Relaxed crystal structures

NaSr2Ta3O9 (P-3m1), relaxed in r2SCAN:
{"group": "P-3m1", "cell": {"a": 5.661, "c": 6.939}, "sites": [["Na", "1a", 0, 0, 0], ["Sr", "2d", "1/3", "2/3", 0.3272], ["Ta", "1b", 0, 0, 0.5], ["Ta", "2d", "1/3", "2/3", 0.8354], ["O", "3e", 0.5, 0, 0], ["O", "6i", 0.1683, 0.8317, 0.6635]]}

Ca2TiTaO6 (P21/m), relaxed in r2SCAN:
{"group": "P2_1/m", "cell": {"a": 5.447, "b": 7.743, "c": 5.588, "beta": 90.04}, "sites": [["Ca", "2e", 0.0122, 0.25, 0.4397], ["Ca", "2e", 0.4903, 0.25, 0.9578], ["Ti", "2a", 0, 0, 0], ["Ta", "2d", 0.5, 0, 0.5], ["O", "2e", 0.5888, 0.25, 0.5247], ["O", "2e", 0.9166, 0.25, 0.0219], ["O", "4f", 0.2079, 0.0447, 0.7023], ["O", "4f", 0.3, 0.046, 0.2104]]}

Na2LaTa2O7 (I4/mmm), relaxed in r2SCAN:
{"group": "I4/mmm", "cell": {"a": 3.97, "c": 20.51}, "sites": [["Na", "4e", 0, 0, 0.1972], ["La", "2a", 0, 0, 0], ["Ta", "4e", 0, 0, 0.3965], ["O", "2b", 0, 0, 0.5], ["O", "4e", 0, 0, 0.3066], ["O", "8g", 0, 0.5, 0.0887]]}
